Relaxed point defects in BP (P63mc)

Each is one defect in a periodic cell, named by the atoms that it adds and removes. Nearby atoms may have rearranged, and its site needn't be the most stable one. Unless it was free, the lattice is the bulk crystal's, which may come from another functional.

Sn in place of one B atom (B35P36Sn, charge +1), relaxed in r2SCAN:
72
Lattice="9.5742 0 0 4.7871 8.2915 0 0 0 10.5903" pbc="T T T"
B 3.248 1.833 0.003
B 6.341 1.846 0.001
Sn 9.596 1.86 0.029
B 7.952 4.645 0.004
B 11.193 4.656 0.002
B 6.403 7.323 0.006
B 12.753 7.326 0.002
B 9.581 7.372 0.004
P 3.197 1.836 1.988
P 6.388 1.84 1.987
P 4.789 4.604 1.97
P 7.983 4.609 1.99
P 11.17 4.611 1.989
P 6.389 7.368 1.99
P 9.579 7.371 1.981
P 12.769 7.371 1.987
P 9.579 1.843 2.344
B 4.796 0.919 2.647
B 3.199 3.687 2.636
B 6.386 3.689 2.637
B 4.794 6.446 2.638
B 7.99 6.454 2.648
B 11.175 6.455 2.647
B 1.64 0.898 2.722
B 7.951 0.902 2.722
B 9.579 3.733 2.726
P 4.794 0.92 4.623
P 3.198 3.687 4.617
P 6.386 3.688 4.617
P 4.793 6.445 4.618
P 7.988 6.452 4.624
P 11.175 6.452 4.623
P 1.627 0.907 4.681
P 7.962 0.908 4.681
P 9.579 3.717 4.682
B 3.213 1.847 5.29
B 6.369 1.849 5.29
B 9.579 1.842 5.312
B 4.789 4.603 5.284
B 7.965 4.618 5.29
B 11.188 4.619 5.291
B 6.388 7.348 5.289
B 12.768 7.349 5.29
B 9.579 7.37 5.295
P 7.962 4.621 7.249
P 6.389 7.345 7.248
P 3.216 1.848 7.251
P 9.579 1.842 7.291
P 6.367 1.851 7.251
P 4.789 4.604 7.269
P 11.19 4.621 7.251
P 12.767 7.347 7.25
P 9.58 7.371 7.28
B 1.64 0.896 7.868
B 4.796 0.927 7.943
B 7.951 0.902 7.867
B 3.194 3.684 7.935
B 6.389 3.687 7.934
B 9.577 3.734 7.867
B 11.18 6.45 7.943
B 4.794 6.45 7.933
B 7.984 6.45 7.94
P 1.873 0.748 9.794
P 7.731 0.773 9.792
P 9.568 4.018 9.79
P 4.798 0.937 9.932
P 3.19 3.682 9.914
P 6.386 3.686 9.913
P 4.792 6.446 9.913
P 7.979 6.448 9.928
P 11.19 6.449 9.932
B 4.785 4.601 10.582

Sn in place of one B atom (B35P36Sn, charge -1), loosely relaxed in r2SCAN:
72
Lattice="9.5742 0 0 4.7871 8.2915 0 0 0 10.5903" pbc="T T T"
B 3.249 1.827 0
B 7.943 4.65 0.003
B 11.222 4.658 0.012
B 6.402 7.315 -0.001
P 3.208 1.826 1.985
P 6.399 1.834 1.974
P 4.793 4.589 1.959
P 7.992 4.6 1.985
P 11.185 4.605 1.988
P 6.394 7.359 1.977
P 9.59 7.363 1.978
P 12.785 7.361 1.969
P 9.591 1.824 2.315
B 4.806 0.913 2.645
B 3.203 3.678 2.639
B 6.398 3.682 2.634
B 4.805 6.435 2.629
B 8.005 6.448 2.647
B 11.181 6.451 2.646
B 1.651 0.886 2.717
B 7.964 0.891 2.712
B 9.588 3.72 2.721
P 4.802 0.913 4.624
P 3.205 3.676 4.618
P 6.395 3.681 4.619
P 4.801 6.438 4.614
P 8.004 6.448 4.618
P 11.179 6.444 4.623
P 1.632 0.897 4.67
P 7.974 0.903 4.675
P 9.586 3.713 4.674
B 3.219 1.84 5.294
B 6.38 1.843 5.295
B 9.587 1.833 5.31
B 4.794 4.592 5.289
B 7.973 4.612 5.291
B 11.193 4.611 5.292
B 6.394 7.338 5.288
B 12.779 7.34 5.292
B 9.589 7.365 5.302
P 6.371 1.845 7.248
P 12.782 7.34 7.248
P 3.221 1.833 7.256
P 9.58 1.833 7.296
P 4.79 4.592 7.269
P 7.967 4.613 7.252
P 11.194 4.615 7.254
P 6.39 7.334 7.251
P 9.588 7.359 7.292
B 1.654 0.881 7.875
B 4.796 0.916 7.946
B 7.943 0.89 7.865
B 3.196 3.677 7.936
B 6.392 3.679 7.93
B 9.584 3.742 7.867
B 4.8 6.444 7.932
B 8.003 6.448 7.949
B 11.18 6.44 7.948
P 9.575 4.15 9.745
P 1.891 0.731 9.785
P 7.734 0.763 9.788
P 4.798 0.926 9.936
P 3.195 3.679 9.919
P 6.4 3.682 9.915
P 4.8 6.444 9.92
P 11.192 6.444 9.933
P 8.002 6.457 9.911
B 6.352 1.841 10.584
Sn 9.601 1.937 10.561
B 4.792 4.589 10.578
B 12.774 7.324 10.589
B 9.59 7.365 10.589

Sn in place of one B atom (B35P36Sn, atomic moments summing to 0.3 μB), relaxed in r2SCAN:
72
Lattice="9.5742 0 0 4.7871 8.2915 0 0 0 10.5903" pbc="T T T"
B 3.244 1.833 0.003
Sn 9.6 1.886 0.001
B 7.945 4.65 0.004
B 11.202 4.658 0.007
B 6.399 7.319 0.003
B 12.758 7.327 0.001
B 9.582 7.371 0.002
P 3.198 1.834 1.987
P 6.39 1.839 1.982
P 4.787 4.6 1.966
P 7.983 4.608 1.989
P 11.173 4.61 1.99
P 6.387 7.366 1.985
P 9.58 7.369 1.98
P 12.773 7.369 1.979
P 9.581 1.838 2.331
B 4.797 0.919 2.647
B 3.196 3.685 2.638
B 6.387 3.688 2.637
B 4.795 6.443 2.635
B 7.992 6.454 2.649
B 11.173 6.456 2.648
B 1.641 0.895 2.721
B 7.953 0.9 2.718
B 9.579 3.73 2.725
P 4.794 0.919 4.625
P 3.197 3.684 4.619
P 6.386 3.687 4.619
P 4.793 6.444 4.617
P 7.991 6.452 4.623
P 11.173 6.451 4.625
P 1.626 0.905 4.678
P 7.963 0.908 4.68
P 9.578 3.717 4.681
B 3.212 1.846 5.294
B 6.37 1.849 5.294
B 9.579 1.84 5.313
B 4.787 4.601 5.288
B 7.965 4.617 5.293
B 11.186 4.617 5.294
B 6.387 7.345 5.291
B 12.769 7.347 5.293
B 9.58 7.37 5.301
P 3.215 1.844 7.255
P 9.576 1.841 7.296
P 6.365 1.851 7.252
P 4.785 4.601 7.272
P 7.96 4.62 7.253
P 11.188 4.621 7.255
P 6.386 7.341 7.252
P 12.77 7.345 7.252
P 9.58 7.367 7.288
B 1.644 0.891 7.872
B 4.792 0.925 7.947
B 7.943 0.899 7.867
B 3.191 3.683 7.937
B 6.386 3.686 7.935
B 9.576 3.74 7.87
B 4.793 6.45 7.935
B 11.176 6.448 7.947
B 7.99 6.452 7.946
P 1.887 0.737 9.787
P 7.725 0.769 9.79
P 9.568 4.072 9.774
P 4.794 0.936 9.936
P 3.189 3.683 9.918
P 6.389 3.687 9.916
P 4.792 6.448 9.919
P 11.186 6.449 9.934
P 7.989 6.455 9.92
B 6.343 1.847 10.589
B 4.785 4.598 10.581

Sn in place of one B atom (B35P36Sn, charge -1), loosely relaxed in HSE06:
72
Lattice="9.5742 0 0 4.7871 8.2915 0 0 0 10.5903" pbc="T T T"
B 3.244 1.827 -0.001
B 7.944 4.652 0.003
B 11.221 4.658 0.012
B 6.4 7.314 0
B 12.776 7.325 0
B 9.592 7.369 0
P 3.209 1.826 1.984
P 6.4 1.836 1.972
P 4.793 4.589 1.957
P 7.993 4.599 1.984
P 11.185 4.606 1.988
P 6.394 7.359 1.976
P 9.59 7.364 1.979
P 12.787 7.363 1.969
P 9.592 1.82 2.317
B 4.807 0.914 2.645
B 3.204 3.678 2.639
B 6.397 3.683 2.634
B 4.805 6.434 2.629
B 8.004 6.447 2.647
B 11.183 6.451 2.647
B 1.653 0.884 2.719
B 7.963 0.891 2.715
B 9.589 3.718 2.722
P 4.802 0.911 4.624
P 3.206 3.676 4.617
P 6.393 3.681 4.618
P 4.801 6.438 4.613
P 8.005 6.448 4.618
P 11.178 6.444 4.623
P 1.635 0.894 4.672
P 7.971 0.902 4.677
P 9.585 3.714 4.676
B 3.22 1.84 5.295
B 6.378 1.844 5.296
B 9.586 1.832 5.305
B 4.794 4.593 5.289
B 7.971 4.612 5.293
B 11.194 4.611 5.292
B 6.394 7.336 5.289
B 12.779 7.339 5.293
B 9.589 7.365 5.306
P 6.37 1.846 7.25
P 12.783 7.339 7.249
P 3.222 1.832 7.257
P 9.578 1.832 7.291
P 4.789 4.592 7.268
P 7.965 4.615 7.253
P 11.194 4.618 7.254
P 6.39 7.333 7.251
P 9.589 7.359 7.294
B 1.653 0.881 7.87
B 4.795 0.915 7.95
B 7.944 0.891 7.862
B 3.196 3.676 7.935
B 6.392 3.68 7.93
B 9.583 3.74 7.862
B 4.8 6.443 7.933
B 8.005 6.449 7.952
B 11.179 6.441 7.952
P 9.575 4.169 9.734
P 1.893 0.726 9.779
P 7.736 0.762 9.786
P 4.796 0.928 9.938
P 3.194 3.678 9.918
P 6.402 3.681 9.915
P 4.8 6.442 9.92
P 11.192 6.445 9.934
P 8.005 6.462 9.911
B 6.355 1.84 10.583
Sn 9.595 1.923 10.565
B 4.793 4.587 10.576
